Relaxed structures from a DFT study of Co on Ir's site in Ir (Fm-3m)

They can include metastable forms and reference structures, such as a clean host or a free molecule. Learned potentials proposed many of the starting structures, and made any amorphous part.

A periodic cell (CoIr215, net moment 2.8 μB), relaxed in r2SCAN:
216
Lattice="0 11.5368 11.5368 11.5368 0 11.5368 11.5368 11.5368 0" pbc="T T T"
Co 0 0 0
Ir 1.909 1.909 0
Ir 3.848 3.848 0
Ir 5.768 5.768 0
Ir 7.689 7.689 0
Ir 9.627 9.627 0
Ir 1.909 0 1.909
Ir 0 1.909 1.909
Ir 3.842 1.922 1.922
Ir 1.922 3.842 1.922
Ir 5.769 3.846 1.923
Ir 3.846 5.769 1.923
Ir 7.691 5.768 1.923
Ir 5.768 7.691 1.923
Ir 9.615 7.695 1.922
Ir 7.695 9.615 1.922
Ir 11.537 9.627 1.909
Ir 9.627 11.537 1.909
Ir 3.848 0 3.848
Ir 1.922 1.922 3.842
Ir 5.769 1.923 3.846
Ir 0 3.848 3.848
Ir 3.844 3.844 3.844
Ir 7.691 3.846 3.846
Ir 1.923 5.769 3.846
Ir 5.768 5.768 3.846
Ir 9.613 5.768 3.846
Ir 3.846 7.691 3.846
Ir 7.693 7.693 3.844
Ir 11.537 7.689 3.848
Ir 5.768 9.613 3.846
Ir 9.615 9.615 3.842
Ir 7.689 11.537 3.848
Ir 11.537 11.537 3.832
Ir 5.768 0 5.768
Ir 3.846 1.923 5.769
Ir 7.691 1.923 5.768
Ir 1.923 3.846 5.769
Ir 5.768 3.846 5.768
Ir 9.613 3.846 5.768
Ir 0 5.768 5.768
Ir 3.846 5.768 5.768
Ir 7.691 5.768 5.768
Ir 11.537 5.768 5.768
Ir 1.923 7.691 5.768
Ir 5.768 7.691 5.768
Ir 9.613 7.691 5.769
Ir 13.46 7.691 5.769
Ir 3.846 9.613 5.768
Ir 7.691 9.613 5.769
Ir 11.537 9.614 5.765
Ir 15.382 9.613 5.769
Ir 5.768 11.537 5.768
Ir 9.614 11.537 5.765
Ir 13.459 11.537 5.765
Ir 7.691 13.46 5.769
Ir 11.537 13.459 5.765
Ir 9.613 15.382 5.769
Ir 7.689 0 7.689
Ir 5.768 1.923 7.691
Ir 9.615 1.922 7.695
Ir 3.846 3.846 7.691
Ir 7.693 3.844 7.693
Ir 11.537 3.848 7.689
Ir 1.923 5.768 7.691
Ir 5.768 5.768 7.691
Ir 9.613 5.769 7.691
Ir 13.46 5.769 7.691
Ir 0 7.689 7.689
Ir 3.844 7.693 7.693
Ir 7.691 7.691 7.691
Ir 11.537 7.692 7.692
Ir 15.383 7.691 7.691
Ir 1.922 9.615 7.695
Ir 5.769 9.613 7.691
Ir 9.614 9.614 7.691
Ir 13.459 9.614 7.691
Ir 17.305 9.613 7.691
Ir 3.848 11.537 7.689
Ir 7.692 11.537 7.692
Ir 11.537 11.537 7.69
Ir 15.382 11.537 7.692
Ir 5.769 13.46 7.691
Ir 9.614 13.459 7.691
Ir 13.459 13.459 7.691
Ir 7.691 15.383 7.691
Ir 11.537 15.382 7.692
Ir 9.613 17.305 7.691
Ir 9.627 0 9.627
Ir 7.695 1.922 9.615
Ir 11.537 1.909 9.627
Ir 5.768 3.846 9.613
Ir 9.615 3.842 9.615
Ir 3.846 5.768 9.613
Ir 7.691 5.769 9.613
Ir 11.537 5.765 9.614
Ir 15.382 5.769 9.613
Ir 1.922 7.695 9.615
Ir 5.769 7.691 9.613
Ir 9.614 7.691 9.614
Ir 13.459 7.691 9.614
Ir 17.305 7.691 9.613
Ir 0 9.627 9.627
Ir 3.842 9.615 9.615
Ir 7.691 9.614 9.614
Ir 11.537 9.614 9.614
Ir 15.383 9.614 9.614
Ir 1.909 11.537 9.627
Ir 5.765 11.537 9.614
Ir 9.614 11.537 9.614
Ir 13.46 11.537 9.614
Ir 17.308 11.537 9.614
Ir 7.691 13.459 9.614
Ir 11.537 13.46 9.614
Ir 15.383 13.459 9.614
Ir 5.769 15.382 9.613
Ir 9.614 15.383 9.614
Ir 13.459 15.383 9.614
Ir 7.691 17.305 9.613
Ir 11.537 17.308 9.614
Ir 9.627 1.909 11.537
Ir 7.689 3.848 11.537
Ir 11.537 3.832 11.537
Ir 5.768 5.768 11.537
Ir 9.614 5.765 11.537
Ir 13.459 5.765 11.537
Ir 3.848 7.689 11.537
Ir 7.692 7.692 11.537
Ir 11.537 7.69 11.537
Ir 15.382 7.692 11.537
Ir 1.909 9.627 11.537
Ir 5.765 9.614 11.537
Ir 9.614 9.614 11.537
Ir 13.46 9.614 11.537
Ir 17.308 9.614 11.537
Ir 3.832 11.537 11.537
Ir 7.69 11.537 11.537
Ir 11.537 11.537 11.537
Ir 15.383 11.537 11.537
Ir 19.241 11.537 11.537
Ir 5.765 13.459 11.537
Ir 9.614 13.46 11.537
Ir 13.46 13.46 11.537
Ir 17.308 13.459 11.537
Ir 7.692 15.382 11.537
Ir 11.537 15.383 11.537
Ir 15.382 15.382 11.537
Ir 9.614 17.308 11.537
Ir 13.459 17.308 11.537
Ir 11.537 19.241 11.537
Ir 7.691 5.769 13.46
Ir 11.537 5.765 13.459
Ir 5.769 7.691 13.46
Ir 9.614 7.691 13.459
Ir 13.459 7.691 13.459
Ir 7.691 9.614 13.459
Ir 11.537 9.614 13.46
Ir 15.383 9.614 13.459
Ir 5.765 11.537 13.459
Ir 9.614 11.537 13.46
Ir 13.46 11.537 13.46
Ir 17.308 11.537 13.459
Ir 7.691 13.459 13.459
Ir 11.537 13.46 13.46
Ir 15.383 13.459 13.459
Ir 19.232 13.459 13.459
Ir 9.614 15.383 13.459
Ir 13.459 15.383 13.459
Ir 17.305 15.382 13.46
Ir 21.151 15.378 13.459
Ir 11.537 17.308 13.459
Ir 15.382 17.305 13.46
Ir 13.459 19.232 13.459
Ir 15.378 21.151 13.459
Ir 9.613 5.769 15.382
Ir 7.691 7.691 15.383
Ir 11.537 7.692 15.382
Ir 5.769 9.613 15.382
Ir 9.614 9.614 15.383
Ir 13.459 9.614 15.383
Ir 7.692 11.537 15.382
Ir 11.537 11.537 15.383
Ir 15.382 11.537 15.382
Ir 9.614 13.459 15.383
Ir 13.459 13.459 15.383
Ir 17.305 13.46 15.382
Ir 21.151 13.459 15.378
Ir 11.537 15.382 15.382
Ir 15.383 15.383 15.383
Ir 19.23 15.381 15.381
Ir 13.46 17.305 15.382
Ir 17.305 17.305 15.383
Ir 15.381 19.23 15.381
Ir 13.459 21.151 15.378
Ir 9.613 7.691 17.305
Ir 7.691 9.613 17.305
Ir 11.537 9.614 17.308
Ir 9.614 11.537 17.308
Ir 13.459 11.537 17.308
Ir 11.537 13.459 17.308
Ir 15.382 13.46 17.305
Ir 13.46 15.382 17.305
Ir 17.305 15.383 17.305
Ir 15.383 17.305 17.305
Ir 19.228 17.305 17.305
Ir 17.305 19.228 17.305
Ir 11.537 11.537 19.241
Ir 13.459 13.459 19.232
Ir 15.381 15.381 19.23
Ir 17.305 17.305 19.228
Ir 19.23 19.23 19.23
Ir 21.151 21.151 19.232
Ir 15.378 13.459 21.151
Ir 13.459 15.378 21.151
Ir 21.151 19.232 21.151
Ir 19.232 21.151 21.151
